Relaxed structures from a DFT study of these cases:
- solid Al(thf)Br3; molecular crystal, an ordered model of a disordered crystal
- gaseous Al(thf)Br3; an ordered model of a disordered crystal

They can include metastable forms, forms that only their symmetry keeps from distorting, and reference structures, such as a clean host or a free molecule. Many lattices were held, and may come from another functional.

The crystal (AlC4H8OBr3), relaxed in rev-vdW-DF2 with the lattice free:
{"group": "P2_1", "cell": {"a": 6.366, "b": 10.723, "c": 7.362, "beta": 106.81}, "sites": [["Al", "2a", 0.0736, 0.747, 0.8921], ["Br", "2a", 0.1236, 0.9294, 0.7465], ["Br", "2a", 0.1386, 0.5728, 0.7341], ["Br", "2a", 0.2625, 0.2414, 0.0505], ["C", "2a", 0.3706, 0.8657, 0.2317], ["C", "2a", 0.3734, 0.6368, 0.2443], ["C", "2a", 0.437, 0.1891, 0.5993], ["C", "2a", 0.4829, 0.8203, 0.4313], ["H", "2a", 0.2286, 0.927, 0.2193], ["H", "2a", 0.2391, 0.6012, 0.2962], ["H", "2a", 0.2871, 0.1934, 0.6454], ["H", "2a", 0.366, 0.8159, 0.516], ["H", "2a", 0.381, 0.3824, 0.496], ["H", "2a", 0.4035, 0.1317, 0.4702], ["H", "2a", 0.4186, 0.5681, 0.1514], ["H", "2a", 0.4838, 0.9076, 0.1611], ["O", "2a", 0.2858, 0.7484, 0.1242]]}

A free molecule (1 Al, 3 Br, 4 C, 8 H and 1 O atoms), relaxed in rev-vdW-DF2:
17
pbc="F F F"
H -0.013 -1.628 0.821
H 1.111 -1.647 -0.588
H -1.339 0.62 1.071
H -0.943 1.834 -0.201
H 2.493 0.075 0.385
H 1.823 -0.531 1.914
H 1.319 2.065 0.606
H 0.614 1.518 2.141
Br -3.049 -1.752 -0.424
Br -0.333 -2.106 -3.153
Br -2.294 1.216 -2.783
O -0.251 -0.085 -0.567
C 0.63 -1.016 0.167
C -0.557 0.997 0.391
C 1.562 -0.09 0.942
C 0.776 1.243 1.091
Al -1.549 -0.713 -1.814

A free molecule (1 Al, 3 Br, 4 C, 8 H and 1 O atoms), relaxed in rev-vdW-DF2:
17
pbc="F F F"
H 1.176 -1.041 0.927
H 2.115 -0.232 -0.381
H -1.952 0.193 -0.226
H -1.002 1.503 -1.015
H 1.392 1.983 0.373
H 1.531 1.152 1.947
H -0.88 2.225 1.326
H -0.861 0.535 1.906
Br -1.912 -1.272 -3.086
Br -1.447 -2.959 0.354
Br 1.52 -2.814 -2.117
O 0.05 -0.262 -0.662
C 1.222 -0.173 0.251
C -0.99 0.721 -0.243
C 1.015 1.143 0.977
C -0.512 1.212 1.111
Al -0.466 -1.913 -1.441
